Relaxed structures from a DFT study of Cu on Ge's site in GeSi3 (P-4m2)

They can include metastable forms and reference structures, such as a clean host or a free molecule. Learned potentials proposed many of the starting structures, and made any amorphous part.

A periodic cell (CuGe11Si36, charge -3), relaxed in r2SCAN:
48
Lattice="-3.8855 -7.7711 -5.4926 3.8855 -7.7711 5.4926 -7.7711 3.8855 5.4926" pbc="T T T"
Si -2 -9.747 -2.767
Si -5.777 -5.807 -2.781
Si -2.001 -5.785 -2.756
Si -1.935 -7.766 -1.46
Si -1.926 -11.681 -1.416
Si -5.821 -7.769 -1.448
Si -5.834 -3.89 -1.396
Si -1.898 -3.864 -1.403
Ge -7.757 -7.769 -0.006
Ge -3.871 -7.768 -0.025
Ge -0.014 -7.77 -0.013
Cu -11.647 -3.883 0.01
Ge -7.812 -3.865 -0.042
Ge -3.865 -3.866 -0.012
Ge -0.024 -11.697 0.057
Ge 0.009 -3.845 0.064
Si 0.01 -13.73 1.314
Si 0.007 -1.809 1.309
Si -3.898 -9.709 1.391
Si 0.005 -9.721 1.381
Si -7.8 -5.807 1.392
Si -3.888 -5.823 1.388
Si 0.012 -5.827 1.389
Si -7.802 -1.949 1.412
Si -3.865 -1.922 1.394
Si -1.943 -9.718 2.739
Si -5.843 -5.837 2.741
Si -1.942 -5.841 2.745
Si -1.887 -1.965 2.716
Si -5.826 -1.925 2.735
Si -5.816 -9.76 2.771
Si 1.92 -9.67 2.768
Si 1.926 -5.893 2.775
Si -5.869 -7.787 4.09
Si -1.95 -7.784 4.097
Si -5.824 -3.881 4.077
Si -1.955 -3.888 4.084
Si -5.84 0.019 4.089
Si -5.967 -11.656 4.174
Si 2.112 -7.789 4.165
Ge 0.06 -7.779 5.422
Ge -3.908 -7.769 5.496
Ge -3.888 -3.894 5.516
Ge 0.005 -3.903 5.493
Si 0.011 -5.864 6.887
Si -3.891 -5.841 6.927
Si -3.89 -1.935 6.916
Si -1.916 -5.78 8.259

A periodic cell (CuGe11Si36, charge -1), relaxed in r2SCAN:
48
Lattice="-3.8855 -7.7711 -5.4926 3.8855 -7.7711 5.4926 -7.7711 3.8855 5.4926" pbc="T T T"
Si -1.943 -9.704 -2.736
Si -5.826 -5.837 -2.742
Si -1.951 -5.83 -2.746
Si -1.945 -11.685 -1.426
Si -5.848 -7.767 -1.375
Si -1.923 -7.767 -1.389
Si -5.82 -3.881 -1.396
Si -1.939 -3.855 -1.415
Ge -0.011 -11.792 -0.005
Ge -3.879 -7.765 -0.002
Ge -7.785 -3.886 -0.044
Ge -3.876 -3.874 -0.002
Si -0.015 -13.809 1.431
Si 0.012 -9.767 1.394
Si -3.892 -9.72 1.391
Si -7.778 -5.811 1.4
Si -3.892 -5.825 1.402
Si 0.001 -5.776 1.39
Si -7.778 -1.953 1.391
Si -3.881 -1.919 1.396
Si 0.016 -1.736 1.419
Si -5.817 -9.765 2.744
Si -1.939 -9.724 2.729
Si 1.92 -5.86 2.739
Si -1.944 -5.822 2.736
Si -5.834 -1.93 2.739
Si -1.926 -1.917 2.743
Si -5.841 -5.839 2.75
Si -5.911 -11.673 4.149
Si -5.841 -7.81 4.078
Si -1.947 -7.776 4.081
Si 2.021 -7.767 4.14
Si -5.821 -3.883 4.081
Si -1.936 -3.881 4.079
Si -5.828 0.029 4.079
Ge 0.019 -7.778 5.434
Ge -3.895 -7.776 5.479
Ge -7.758 -3.881 5.493
Ge -3.876 -3.888 5.487
Ge 0.009 -3.893 5.48
Ge -3.903 -0.002 5.516
Ge -7.77 0.129 5.484
Si 0.006 -5.85 6.873
Si -3.877 -5.836 6.897
Si -3.891 -1.956 6.908
Si -5.831 -5.798 8.228
Si -1.914 -5.794 8.224
Cu -3.89 -3.882 10.91

A periodic cell (CuGe11Si36, charge -1, atomic moments summing to 1 μB), relaxed in r2SCAN:
48
Lattice="-3.8855 -7.7711 -5.4926 3.8855 -7.7711 5.4926 -7.7711 3.8855 5.4926" pbc="T T T"
Cu -3.882 -7.769 -5.467
Si -1.966 -9.731 -2.728
Si -5.809 -5.812 -2.739
Si -1.965 -5.797 -2.725
Si -1.918 -11.683 -1.399
Si -5.832 -7.765 -1.409
Si -1.928 -7.765 -1.413
Si -5.878 -3.88 -1.379
Si -1.943 -3.857 -1.381
Ge -3.871 -11.671 0.001
Ge 0.014 -11.741 0.027
Ge -3.878 -7.763 -0.008
Ge -7.887 -3.873 -0.022
Ge -3.905 -3.867 0.013
Ge -0.002 -3.804 0.034
Si 0.007 -13.723 1.412
Si -3.883 -9.713 1.391
Si 0.011 -9.747 1.391
Si -7.807 -5.815 1.397
Si -3.889 -5.825 1.404
Si 0.005 -5.804 1.392
Si -7.804 -1.941 1.402
Si -3.867 -1.922 1.41
Si 0.003 -1.815 1.409
Si -5.833 -9.732 2.721
Si -1.936 -9.727 2.74
Si -5.848 -5.832 2.735
Si -1.934 -5.832 2.746
Si -5.838 -1.927 2.727
Si -1.919 -1.954 2.758
Si -6 -11.66 4.073
Si -5.836 -7.79 4.069
Si -1.892 -7.785 4.081
Si 2.128 -7.78 4.072
Si -5.829 -3.881 4.07
Si -1.941 -3.896 4.098
Si -5.853 0.02 4.076
Ge 0.119 -7.78 5.447
Ge -3.866 -7.789 5.458
Ge -7.767 -3.886 5.493
Ge -3.893 -3.895 5.493
Ge -3.898 0.014 5.478
Si -3.887 -5.858 6.874
Si 0.024 -5.851 6.887
Si -3.893 -1.931 6.874
Si -5.824 -5.826 8.224
Si -1.937 -5.817 8.209
Si -5.828 -1.959 8.228

A periodic cell (CuGe11Si36, charge +1), relaxed in r2SCAN:
48
Lattice="-3.8855 -7.7711 -5.4926 3.8855 -7.7711 5.4926 -7.7711 3.8855 5.4926" pbc="T T T"
Cu -3.866 -7.762 -5.431
Si -1.939 -9.715 -2.684
Si -5.834 -5.823 -2.697
Si -1.936 -5.811 -2.686
Si -1.912 -11.681 -1.37
Si -5.845 -7.765 -1.359
Si -1.927 -7.765 -1.353
Si -5.914 -3.873 -1.361
Si -1.979 -3.855 -1.35
Ge -3.862 -11.669 0.01
Ge -3.889 -7.759 0.02
Ge -7.944 -3.883 0.015
Ge -3.94 -3.873 0.042
Ge -0.013 -3.784 0.02
Si 0.017 -9.754 1.422
Si -3.876 -9.721 1.399
Si -7.814 -5.826 1.417
Si -3.892 -5.828 1.43
Si 0.009 -5.795 1.423
Si -7.809 -1.933 1.407
Si -3.873 -1.927 1.433
Si 0.003 -13.692 1.507
Si 0.004 -1.834 1.503
Si -5.853 -9.706 2.682
Si -1.934 -9.734 2.746
Si -5.852 -5.827 2.741
Si -5.851 -1.932 2.732
Si -1.928 -5.821 2.757
Si -1.944 -1.941 2.794
Si -6.032 -11.664 3.993
Si 2.152 -7.774 4.012
Si -5.813 -7.794 4.063
Si -1.852 -7.785 4.075
Si -5.834 -3.881 4.077
Si -1.926 -3.898 4.12
Si -5.869 0.018 4.078
Ge -3.836 -7.805 5.439
Ge -7.729 -7.875 5.503
Ge 0.165 -7.78 5.486
Ge -7.75 -3.883 5.509
Ge -3.895 -3.894 5.474
Ge -3.926 0.027 5.478
Si -3.885 -5.868 6.834
Si -3.896 -1.927 6.84
Si 0.034 -5.833 6.901
Si -5.792 -5.866 8.206
Si -1.96 -5.854 8.175
Si -5.797 -1.916 8.211

A periodic cell (CuGe11Si36, charge -2, atomic moments summing to 0.5 μB), relaxed in r2SCAN:
48
Lattice="-3.8855 -7.7711 -5.4926 3.8855 -7.7711 5.4926 -7.7711 3.8855 5.4926" pbc="T T T"
Si -1.969 -9.72 -2.753
Si -5.801 -5.827 -2.759
Si -1.966 -5.816 -2.754
Si -1.934 -11.676 -1.422
Si -5.839 -7.768 -1.404
Si -1.932 -7.768 -1.417
Si -5.824 -3.888 -1.4
Si -1.924 -3.866 -1.413
Ge -0.011 -11.746 0.02
Ge -3.88 -7.767 -0.009
Ge -0.003 -7.772 0
Ge -7.794 -3.881 -0.044
Ge -3.873 -3.874 -0.005
Ge 0.003 -3.801 0.02
Si 0.002 -13.769 1.374
Si 0.01 -9.751 1.389
Si -3.891 -9.714 1.391
Si -7.785 -5.81 1.396
Si -3.886 -5.826 1.397
Si 0.005 -5.799 1.387
Si -7.782 -1.954 1.395
Si -3.875 -1.923 1.393
Si 0.005 -1.776 1.368
Si -1.94 -9.72 2.736
Si -5.839 -5.834 2.746
Si -1.941 -5.829 2.745
Si -5.829 -1.929 2.739
Si -1.914 -1.938 2.734
Si -5.815 -9.758 2.755
Si 1.933 -9.68 2.753
Si 1.924 -5.869 2.755
Si -5.847 -7.795 4.081
Si -1.949 -7.778 4.089
Si 2.047 -7.775 4.147
Si -5.827 -3.881 4.082
Si -1.945 -3.881 4.084
Si -5.833 0.024 4.082
Si -5.931 -11.659 4.155
Ge 0.03 -7.775 5.438
Ge -3.9 -7.772 5.491
Ge -3.884 -3.892 5.499
Ge 0.009 -3.895 5.485
Ge -3.892 -0.002 5.506
Si -3.882 -5.837 6.909
Si 0.009 -5.85 6.882
Si -3.889 -1.948 6.91
Si -1.916 -5.787 8.242
Cu -3.889 -3.887 10.941

A periodic cell (CuGe11Si36, atomic moments summing to 0.5 μB), relaxed in r2SCAN:
48
Lattice="-3.8855 -7.7711 -5.4926 3.8855 -7.7711 5.4926 -7.7711 3.8855 5.4926" pbc="T T T"
Si -1.942 -9.711 -2.702
Si -5.826 -5.832 -2.716
Si -1.937 -5.82 -2.707
Si -1.931 -11.686 -1.391
Si -5.845 -7.765 -1.36
Si -1.925 -7.766 -1.365
Si -5.867 -3.877 -1.373
Si -1.96 -3.853 -1.375
Ge -3.873 -11.667 0.004
Ge -3.883 -7.761 0.017
Ge -7.862 -3.884 -0.012
Ge -3.911 -3.873 0.026
Ge -0.008 -3.767 0.012
Si 0.011 -9.764 1.412
Si -3.883 -9.721 1.401
Si -7.798 -5.817 1.414
Si -3.892 -5.826 1.423
Si 0.004 -5.784 1.411
Si -7.791 -1.943 1.404
Si -3.877 -1.923 1.419
Si 0.003 -13.748 1.479
Si 0.009 -1.784 1.47
Si -5.835 -9.729 2.717
Si -1.937 -9.729 2.744
Si -5.841 -1.93 2.741
Si -5.848 -5.832 2.75
Si -1.936 -5.823 2.753
Si -1.937 -1.928 2.775
Si -5.96 -11.665 4.07
Si -5.826 -7.799 4.078
Si -1.896 -7.781 4.087
Si 2.081 -7.773 4.077
Si -5.83 -3.882 4.084
Si -1.934 -3.89 4.104
Si -5.849 0.023 4.086
Cu -7.765 -11.648 5.489
Ge -7.756 -7.892 5.501
Ge -3.863 -7.79 5.464
Ge 0.092 -7.777 5.465
Ge -7.756 -3.883 5.508
Ge -3.888 -3.893 5.486
Ge -3.914 0.013 5.504
Si -3.883 -5.854 6.872
Si 0.021 -5.842 6.895
Si -3.895 -1.942 6.879
Si -5.816 -5.834 8.22
Si -1.939 -5.827 8.204
Si -5.826 -1.946 8.225

A periodic cell (CuGe11Si36, atomic moments summing to 1.5 μB), relaxed in r2SCAN:
48
Lattice="-3.8855 -7.7711 -5.4926 3.8855 -7.7711 5.4926 -7.7711 3.8855 5.4926" pbc="T T T"
Cu -3.875 -7.773 -5.447
Si -1.965 -9.715 -2.756
Si -5.816 -5.832 -2.753
Si -1.959 -5.834 -2.755
Si -1.943 -11.657 -1.392
Si -5.825 -7.774 -1.406
Si -1.946 -7.776 -1.401
Si -5.843 -3.887 -1.398
Si -1.953 -3.887 -1.399
Ge -3.888 -11.656 0.013
Ge 0.003 -11.664 0.01
Ge -7.773 -7.764 -0.004
Ge -3.888 -7.775 0.011
Ge -7.807 -3.888 0.007
Ge -3.897 -3.883 0.009
Ge -0.004 -3.879 -0.001
Si -0.002 -13.643 1.371
Si -3.893 -9.718 1.418
Si 0.01 -9.711 1.427
Si -7.779 -5.831 1.409
Si -3.885 -5.83 1.406
Si 0.012 -5.832 1.423
Si -7.777 -1.943 1.408
Si -3.883 -1.94 1.408
Si -0.003 -1.906 1.367
Si -5.83 -5.829 2.75
Si -5.83 -1.944 2.746
Si -1.93 -1.942 2.737
Si -5.843 -9.72 2.766
Si -1.942 -9.715 2.757
Si -1.939 -5.828 2.752
Si -5.916 -11.653 4.137
Si -5.825 -7.771 4.095
Si -1.924 -7.771 4.096
Si 2.04 -7.768 4.148
Si -5.823 -3.887 4.09
Si -1.939 -3.885 4.092
Si -5.834 -0.001 4.086
Ge -3.874 -7.775 5.497
Ge 0.04 -7.767 5.502
Ge -7.768 -3.886 5.491
Ge -3.883 -3.884 5.501
Si -3.885 -5.832 6.897
Si -0.004 -5.822 6.914
Si -3.884 -1.935 6.893
Si -5.811 -5.821 8.261
Si -1.958 -5.816 8.258
Si -5.811 -1.946 8.259

A periodic cell (CuGe23Si72, charge -1), relaxed in r2SCAN:
96
Lattice="7.7711 0 -10.9852 3.8855 11.6566 -5.4926 7.7711 3.8855 10.9852" pbc="T T T"
Si 9.788 9.745 -13.773
Si 9.731 7.779 -12.422
Si 9.706 11.656 -12.387
Si 13.617 11.651 -12.377
Ge 11.655 7.762 -10.989
Ge 11.658 11.654 -10.989
Si 7.658 1.792 -9.581
Si 7.761 5.79 -9.602
Si 11.646 5.812 -9.591
Si 7.781 9.684 -9.619
Si 11.657 9.709 -9.586
Si 15.57 13.617 -9.565
Si 9.645 1.903 -8.274
Si 9.699 5.808 -8.251
Si 9.704 9.712 -8.255
Si 5.798 1.968 -8.194
Si 13.605 9.72 -8.246
Si 5.807 3.897 -6.867
Si 9.693 3.85 -6.923
Si 5.826 7.763 -6.909
Si 9.693 7.767 -6.922
Si 13.598 7.773 -6.908
Si 5.687 11.525 -6.878
Si 9.683 11.644 -6.892
Si 13.607 11.662 -6.897
Ge 3.87 3.901 -5.466
Ge 7.767 3.879 -5.49
Ge 11.637 3.879 -5.513
Ge 7.764 7.764 -5.496
Ge 11.636 7.781 -5.529
Ge 3.909 7.859 -5.468
Ge 7.694 11.622 -5.528
Ge 11.649 11.659 -5.505
Ge 15.561 11.675 -5.496
Si 3.854 1.931 -4.07
Si 7.766 1.935 -4.083
Si 7.761 5.823 -4.087
Si 11.626 5.844 -4.135
Si 3.879 5.866 -4.088
Si 7.777 9.707 -4.086
Si 11.662 9.713 -4.105
Si 15.555 9.72 -4.102
Si 4.019 9.864 -4.102
Si 11.657 13.601 -4.099
Si 15.591 13.632 -4.108
Si 9.709 5.828 -2.755
Si 13.558 5.858 -2.808
Si 9.722 9.709 -2.758
Si 13.609 9.719 -2.764
Si 13.625 13.614 -2.774
Si 5.812 1.932 -2.744
Si 9.722 1.95 -2.748
Si 1.945 5.811 -2.74
Si 5.82 5.825 -2.739
Si 5.865 9.684 -2.7
Si 1.913 3.839 -1.401
Si 5.819 3.876 -1.401
Si 9.74 3.892 -1.401
Si 13.733 4.009 -1.406
Si 5.852 7.75 -1.368
Si 9.721 7.771 -1.406
Si 13.604 7.773 -1.422
Si 9.717 11.654 -1.418
Si 13.608 11.666 -1.43
Ge 3.866 3.863 -0.006
Ge 7.78 3.889 -0.011
Ge 11.732 3.91 -0.043
Cu 15.528 3.898 -0.009
Ge 15.518 7.678 0.024
Ge 7.796 7.768 0.024
Ge 11.665 7.768 -0.007
Ge 15.557 11.629 -0.035
Ge 7.788 11.675 0.011
Ge 11.663 11.662 -0.02
Ge 15.537 15.536 0
Si 3.841 1.906 1.385
Si 7.778 5.82 1.413
Si 11.66 5.825 1.401
Si 7.79 9.728 1.411
Si 11.66 9.718 1.39
Si 11.658 13.595 1.39
Si 5.806 1.934 2.72
Si 5.821 5.825 2.737
Si 9.722 5.834 2.747
Si 13.596 9.704 2.744
Si 13.623 13.565 2.7
Si 9.733 9.75 2.758
Si 9.744 13.684 2.774
Si 5.816 3.876 4.073
Si 9.713 3.888 4.083
Si 9.72 7.789 4.085
Si 9.742 11.714 4.092
Ge 7.763 3.884 5.48
Ge 7.774 7.774 5.481
Si 7.764 5.831 6.884
Si 9.674 5.75 8.274

A periodic cell (CuGe23Si72, charge -2, atomic moments summing to 0.5 μB), relaxed in r2SCAN:
96
Lattice="7.7711 0 -10.9852 3.8855 11.6566 -5.4926 7.7711 3.8855 10.9852" pbc="T T T"
Si 9.772 9.722 -13.763
Si 9.719 7.775 -12.41
Si 9.706 11.657 -12.402
Si 13.6 11.655 -12.4
Ge 7.785 7.751 -10.998
Ge 11.654 7.764 -10.989
Ge 7.778 11.656 -10.98
Ge 11.652 11.654 -10.995
Ge 7.763 3.808 -10.947
Si 7.719 1.794 -9.609
Si 7.764 5.8 -9.597
Si 11.649 5.818 -9.585
Si 7.77 9.695 -9.603
Si 11.66 9.712 -9.586
Si 15.558 13.601 -9.578
Si 9.661 1.933 -8.267
Si 5.849 9.73 -8.25
Si 9.709 9.724 -8.252
Si 5.837 1.963 -8.227
Si 5.831 5.833 -8.234
Si 9.703 5.82 -8.241
Si 13.604 9.719 -8.238
Si 5.816 3.893 -6.887
Si 9.71 3.865 -6.908
Si 5.817 7.785 -6.907
Si 9.695 7.779 -6.915
Si 13.599 7.771 -6.897
Si 9.705 11.653 -6.883
Si 13.619 11.664 -6.892
Si 5.7 11.59 -6.835
Ge 3.886 3.905 -5.476
Ge 7.769 3.885 -5.494
Ge 11.647 3.89 -5.494
Ge 3.9 7.848 -5.458
Ge 7.759 7.777 -5.495
Ge 11.637 7.777 -5.515
Ge 7.721 11.642 -5.533
Ge 11.666 11.657 -5.5
Ge 15.568 11.669 -5.49
Si 3.865 1.948 -4.082
Si 7.77 1.937 -4.089
Si 7.764 5.83 -4.09
Si 11.649 5.845 -4.104
Si 3.88 5.86 -4.091
Si 7.772 9.724 -4.087
Si 11.661 9.711 -4.094
Si 15.548 9.715 -4.093
Si 3.949 9.868 -4.133
Si 11.661 13.602 -4.095
Si 15.574 13.627 -4.099
Si 9.709 5.826 -2.751
Si 13.572 5.814 -2.76
Si 13.618 13.609 -2.759
Si 1.934 1.873 -2.716
Si 5.82 1.933 -2.749
Si 9.719 1.951 -2.748
Si 1.945 5.814 -2.74
Si 5.822 5.832 -2.74
Si 5.825 9.699 -2.742
Si 9.716 9.711 -2.749
Si 13.605 9.708 -2.746
Si 1.915 3.849 -1.407
Si 5.807 3.879 -1.406
Si 9.719 3.89 -1.393
Si 13.72 3.94 -1.359
Si 5.842 7.772 -1.389
Si 9.724 7.768 -1.402
Si 13.615 7.756 -1.408
Si 9.714 11.659 -1.408
Si 13.607 11.661 -1.414
Ge 3.862 3.869 -0.001
Ge 7.759 3.889 -0.011
Ge 11.704 3.897 -0.046
Cu 15.528 3.9 -0.015
Ge 7.784 7.767 0.013
Ge 11.669 7.767 0
Ge 7.764 11.663 -0.004
Ge 11.661 11.665 -0.005
Si 3.86 1.915 1.396
Si 7.779 5.822 1.411
Si 11.669 5.815 1.401
Si 7.782 9.721 1.408
Si 11.662 9.717 1.399
Si 11.656 13.597 1.414
Si 5.818 1.943 2.732
Si 5.826 5.825 2.744
Si 9.727 5.83 2.747
Si 9.726 9.739 2.758
Si 9.715 13.668 2.768
Si 5.827 3.881 4.09
Si 9.719 3.888 4.093
Si 9.721 7.781 4.089
Si 9.743 11.699 4.089
Ge 7.772 3.885 5.498
Ge 7.776 7.764 5.493
Si 7.768 5.827 6.909

A periodic cell (CuGe23Si72, atomic moments summing to 0.5 μB), relaxed in r2SCAN:
96
Lattice="7.7711 0 -10.9852 3.8855 11.6566 -5.4926 7.7711 3.8855 10.9852" pbc="T T T"
Si 9.709 5.819 -13.726
Si 9.736 9.729 -13.728
Si 9.72 7.767 -12.394
Si 9.701 11.658 -12.366
Si 13.609 11.655 -12.362
Cu 7.769 0.026 -10.985
Ge 7.76 3.777 -10.97
Ge 11.652 7.765 -10.978
Ge 11.654 11.656 -10.974
Si 7.76 5.779 -9.591
Si 11.647 5.814 -9.583
Si 7.77 9.691 -9.598
Si 11.651 9.709 -9.577
Si 15.552 13.608 -9.578
Si 7.718 1.802 -9.536
Si 9.685 1.924 -8.232
Si 5.81 1.951 -8.198
Si 9.699 5.814 -8.244
Si 9.699 9.709 -8.241
Si 13.599 9.719 -8.241
Si 5.818 3.898 -6.872
Si 9.701 3.875 -6.895
Si 5.817 7.775 -6.899
Si 9.699 7.764 -6.905
Si 13.597 7.77 -6.908
Si 5.683 11.6 -6.924
Si 9.662 11.648 -6.893
Si 13.592 11.659 -6.896
Ge 3.877 3.914 -5.475
Ge 7.767 3.885 -5.48
Ge 11.651 3.882 -5.501
Ge 7.761 7.768 -5.495
Ge 11.649 7.776 -5.514
Ge 3.888 7.875 -5.475
Ge 7.67 11.642 -5.515
Ge 11.632 11.655 -5.501
Ge 15.545 11.666 -5.494
Si 7.768 1.941 -4.078
Si 3.872 1.95 -4.083
Si 7.771 5.83 -4.082
Si 11.645 5.835 -4.115
Si 3.882 5.883 -4.08
Si 7.755 9.712 -4.092
Si 11.653 9.709 -4.099
Si 15.547 9.712 -4.101
Si 3.929 9.864 -4.056
Si 11.655 13.596 -4.099
Si 15.571 13.615 -4.101
Si 13.593 5.842 -2.788
Si 9.707 9.711 -2.759
Si 13.604 9.71 -2.76
Si 13.613 13.605 -2.764
Si 5.816 1.938 -2.739
Si 9.722 1.949 -2.742
Si 5.828 5.835 -2.739
Si 9.722 5.829 -2.747
Si 5.839 9.709 -2.71
Si 1.93 3.854 -1.403
Si 5.832 3.882 -1.401
Si 9.757 3.889 -1.4
Si 13.737 3.934 -1.435
Si 5.835 7.762 -1.377
Si 9.714 7.773 -1.406
Si 13.604 7.763 -1.414
Si 9.711 11.652 -1.418
Si 13.608 11.654 -1.424
Ge 3.879 3.873 -0.003
Ge 7.794 3.888 -0.005
Ge 11.754 3.897 -0.025
Ge 7.783 7.772 0.015
Ge 11.662 7.766 -0.006
Ge 11.66 11.648 -0.025
Ge 15.544 11.621 -0.013
Ge 7.787 11.661 0.013
Ge 15.529 15.537 0.01
Si 3.851 1.922 1.393
Si 7.778 5.822 1.407
Si 11.67 5.823 1.4
Si 7.782 9.719 1.413
Si 11.662 9.713 1.391
Si 11.657 13.586 1.372
Si 5.812 1.935 2.728
Si 5.825 5.825 2.738
Si 9.725 5.833 2.741
Si 9.73 9.737 2.75
Si 13.594 9.706 2.749
Si 9.737 13.632 2.741
Si 13.599 13.577 2.71
Si 5.819 3.878 4.074
Si 9.716 3.886 4.077
Si 9.726 7.785 4.08
Si 9.724 11.69 4.09
Ge 7.768 3.882 5.473
Ge 7.776 7.779 5.47
Si 7.767 5.834 6.864
Si 9.688 5.796 8.234

A periodic cell (CuGe11Si36, charge +1), relaxed in HSE06:
48
Lattice="-3.8855 -7.7711 -5.4926 3.8855 -7.7711 5.4926 -7.7711 3.8855 5.4926" pbc="T T T"
Cu -3.87 -7.763 -5.433
Si -1.925 -9.716 -2.671
Si -5.85 -5.816 -2.685
Si -1.923 -5.809 -2.676
Si -1.92 -11.688 -1.364
Si -5.841 -7.763 -1.36
Si -1.923 -7.763 -1.35
Si -5.931 -3.864 -1.352
Si -1.981 -3.851 -1.345
Ge -3.87 -11.666 0.017
Ge -3.886 -7.756 0.019
Ge -7.971 -3.877 0.016
Ge -3.948 -3.869 0.039
Ge -0.011 -3.759 0.016
Si 0.015 -9.765 1.416
Si -3.87 -9.715 1.397
Si -7.814 -5.823 1.41
Si -3.894 -5.824 1.424
Si 0.003 -5.784 1.415
Si -7.803 -1.93 1.405
Si -3.87 -1.929 1.432
Si 0.002 -13.697 1.546
Si 0.004 -1.832 1.54
Si -5.851 -9.691 2.677
Si -1.932 -9.734 2.748
Si -5.854 -5.829 2.74
Si -5.847 -1.935 2.734
Si -1.931 -5.826 2.753
Si -1.954 -1.948 2.811
Si -6.037 -11.661 3.961
Si 2.154 -7.776 3.977
Si -5.811 -7.79 4.071
Si -1.831 -7.786 4.077
Si -5.832 -3.885 4.077
Si -1.931 -3.911 4.124
Si -5.865 0.017 4.076
Ge -3.825 -7.809 5.433
Ge -7.735 -7.899 5.505
Ge 0.187 -7.787 5.486
Ge -7.748 -3.884 5.512
Ge -3.897 -3.893 5.48
Ge -3.922 0.029 5.476
Si -3.884 -5.874 6.824
Si -3.894 -1.924 6.835
Si 0.033 -5.84 6.892
Si -5.791 -5.876 8.195
Si -1.962 -5.861 8.167
Si -5.8 -1.908 8.199

A periodic cell (CuGe11Si36, net moment 1 μB), relaxed in HSE06:
48
Lattice="-3.8855 -7.7711 -5.4926 3.8855 -7.7711 5.4926 -7.7711 3.8855 5.4926" pbc="T T T"
Si -1.927 -9.712 -2.691
Si -5.842 -5.824 -2.705
Si -1.926 -5.817 -2.699
Si -1.935 -11.695 -1.391
Si -5.849 -7.765 -1.364
Si -1.923 -7.765 -1.363
Si -5.861 -3.87 -1.364
Si -1.955 -3.845 -1.376
Ge -3.87 -11.667 0.013
Ge -3.885 -7.758 0.01
Ge -7.865 -3.883 -0.015
Ge -3.901 -3.87 0.028
Ge -0.002 -3.743 0.008
Si 0.008 -9.777 1.403
Si -3.875 -9.712 1.395
Si -7.793 -5.815 1.409
Si -3.895 -5.826 1.417
Si -0.005 -5.772 1.4
Si -7.786 -1.945 1.401
Si -3.878 -1.921 1.42
Si 0.001 -13.754 1.513
Si 0.01 -1.78 1.506
Si -5.827 -9.726 2.712
Si -1.934 -9.728 2.746
Si -1.94 -5.822 2.75
Si -5.841 -1.933 2.745
Si -5.847 -5.834 2.753
Si -1.948 -1.937 2.79
Si -5.954 -11.664 4.055
Si -5.83 -7.802 4.078
Si -1.9 -7.779 4.086
Si 2.069 -7.773 4.054
Si -5.827 -3.885 4.088
Si -1.933 -3.9 4.115
Si -5.845 0.026 4.08
Ge -7.761 -7.916 5.499
Ge -3.868 -7.793 5.464
Ge 0.091 -7.786 5.457
Ge -7.755 -3.884 5.511
Ge -3.888 -3.888 5.495
Ge -3.914 0.015 5.503
Si -3.881 -5.855 6.866
Si 0.02 -5.854 6.883
Si -3.892 -1.936 6.88
Si -5.819 -5.836 8.207
Si -1.936 -5.827 8.198
Si -5.834 -1.944 8.212
Cu -3.887 -3.879 10.979

A periodic cell (CuGe11Si36, charge -1), relaxed in HSE06:
48
Lattice="-3.8855 -7.7711 -5.4926 3.8855 -7.7711 5.4926 -7.7711 3.8855 5.4926" pbc="T T T"
Si -1.931 -9.712 -2.724
Si -5.837 -5.83 -2.732
Si -1.943 -5.827 -2.736
Si -1.949 -11.701 -1.426
Si -5.852 -7.766 -1.378
Si -1.923 -7.768 -1.388
Si -5.803 -3.872 -1.392
Si -1.931 -3.842 -1.417
Ge -7.775 -3.882 -0.054
Ge -0.015 -11.82 -0.006
Ge -7.786 -7.769 0.028
Ge -3.882 -7.762 -0.006
Ge -3.862 -3.868 0.003
Si 0.008 -9.785 1.384
Si -3.883 -9.716 1.38
Si -7.777 -5.802 1.395
Si -3.893 -5.823 1.398
Si -0.007 -5.758 1.374
Si -7.777 -1.959 1.39
Si -3.882 -1.914 1.397
Si 0.02 -1.721 1.45
Si -0.017 -13.82 1.461
Si -5.804 -9.762 2.738
Si -1.937 -9.721 2.728
Si 1.911 -5.864 2.724
Si -1.944 -5.82 2.734
Si -5.834 -1.932 2.743
Si -5.842 -5.84 2.751
Si -1.933 -1.926 2.754
Si -5.894 -11.674 4.132
Si -5.847 -7.813 4.076
Si -1.963 -7.774 4.081
Si 2.009 -7.762 4.129
Si -5.826 -3.885 4.085
Si -1.941 -3.888 4.092
Si -5.821 0.034 4.075
Ge 0.008 -7.785 5.422
Ge -3.907 -7.781 5.484
Ge -7.762 -3.884 5.501
Ge -3.885 -3.887 5.498
Ge 0.01 -3.901 5.486
Ge -7.763 0.16 5.48
Si 0.008 -5.866 6.865
Si -3.879 -5.841 6.896
Si -3.887 -1.951 6.911
Si -5.839 -5.791 8.22
Si -1.911 -5.795 8.215
Cu -3.885 -3.88 10.9

A periodic cell (CuGe11Si36, charge -2, net moment 1 μB), relaxed in HSE06:
48
Lattice="-3.8855 -7.7711 -5.4926 3.8855 -7.7711 5.4926 -7.7711 3.8855 5.4926" pbc="T T T"
Si -5.807 -5.817 -2.752
Si -1.963 -9.729 -2.741
Si -1.965 -5.805 -2.742
Si -1.939 -11.691 -1.422
Si -5.838 -7.767 -1.409
Si -1.926 -7.766 -1.421
Si -5.815 -3.879 -1.393
Si -1.915 -3.85 -1.412
Ge -0.022 -11.762 0.023
Ge -7.775 -7.77 0.011
Ge -3.875 -7.762 -0.016
Ge -0.002 -7.77 0.002
Ge -7.787 -3.875 -0.047
Ge -3.861 -3.866 -0.004
Ge 0.007 -3.786 0.022
Si 0.001 -13.772 1.394
Si 0.006 -9.758 1.376
Si -3.883 -9.71 1.38
Si -7.788 -5.806 1.392
Si -3.892 -5.821 1.392
Si 0.002 -5.79 1.377
Si -7.787 -1.954 1.398
Si -3.873 -1.92 1.398
Si 0.009 -1.774 1.39
Si -5.803 -9.756 2.748
Si -1.937 -9.718 2.734
Si 1.922 -9.674 2.743
Si 1.916 -5.877 2.747
Si -5.843 -5.838 2.747
Si -1.943 -5.83 2.738
Si -5.831 -1.929 2.74
Si -1.915 -1.95 2.746
Si -5.915 -11.658 4.143
Si -5.859 -7.8 4.083
Si -1.959 -7.777 4.091
Si 2.042 -7.776 4.14
Si -5.826 -3.883 4.084
Si -1.951 -3.893 4.094
Si -5.831 0.028 4.08
Ge 0.026 -7.785 5.427
Ge -3.911 -7.776 5.489
Ge -3.889 -3.892 5.511
Ge 0.008 -3.903 5.49
Si 0.012 -5.866 6.874
Si -3.884 -5.843 6.911
Si -3.888 -1.942 6.913
Si -1.911 -5.786 8.235
Cu -3.882 -3.888 10.939
